Relaxed crystal structures

BaPd4Sn12 (Im-3), relaxed in r2SCAN:
{"group": "Im-3", "cell": {"a": 9.511}, "sites": [["Ba", "2a", 0, 0, 0], ["Pd", "8c", 0.25, 0.25, 0.25], ["Sn", "24g", 0, 0.1614, 0.347]]}

Ba2Fe3PdAs4 (P42/mcm), relaxed in r2SCAN:
{"group": "P4_2/mcm", "cell": {"a": 5.822, "c": 12.771}, "sites": [["Ba", "4i", 0.2424, 0.2424, 0], ["Pd", "2b", 0, 0, 0.25], ["Fe", "2d", 0.5, 0.5, 0.25], ["Fe", "4e", 0, 0.5, 0.25], ["As", "8o", 0.26, 0.26, 0.3544]]}

Ba3Fe4Pd2As6 (I4/mmm), relaxed in r2SCAN:
{"group": "I4/mmm", "cell": {"a": 4.13, "c": 38.582}, "sites": [["Ba", "2a", 0, 0, 0], ["Ba", "4e", 0, 0, 0.3327], ["Fe", "8g", 0, 0.5, 0.0835], ["Pd", "4d", 0, 0.5, 0.25], ["As", "4e", 0, 0, 0.451], ["As", "4e", 0, 0, 0.118], ["As", "4e", 0, 0, 0.2138]]}

Ba2Fe3PdGe4 (P42/mcm), relaxed in r2SCAN:
{"group": "P4_2/mcm", "cell": {"a": 6.108, "c": 11.62}, "sites": [["Ba", "4i", 0.2449, 0.2449, 0], ["Pd", "2b", 0, 0, 0.25], ["Fe", "2d", 0.5, 0.5, 0.25], ["Fe", "4e", 0, 0.5, 0.25], ["Ge", "8o", 0.2585, 0.2585, 0.3475]]}

BaCoPd4 (P-6m2), relaxed in PBEsol:
{"group": "P-6m2", "cell": {"a": 5.494, "c": 4.169}, "sites": [["Ba", "1a", 0, 0, 0], ["Co", "1c", "1/3", "2/3", 0], ["Pd", "1e", "2/3", "1/3", 0], ["Pd", "3k", 0.4951, 0.5049, 0.5]]}

Ba2Fe3PdAs4 (Ibam), relaxed in r2SCAN:
{"group": "Ibam", "cell": {"a": 11.474, "b": 12.897, "c": 5.861}, "sites": [["Ba", "8j", 0.3784, 0.2611, 0], ["Pd", "4a", 0, 0, 0.25], ["Fe", "4b", 0.5, 0, 0.25], ["Fe", "8f", 0.2635, 0, 0.25], ["As", "8j", 0.1429, 0.1007, 0], ["As", "8j", 0.3811, 0.891, 0]]}
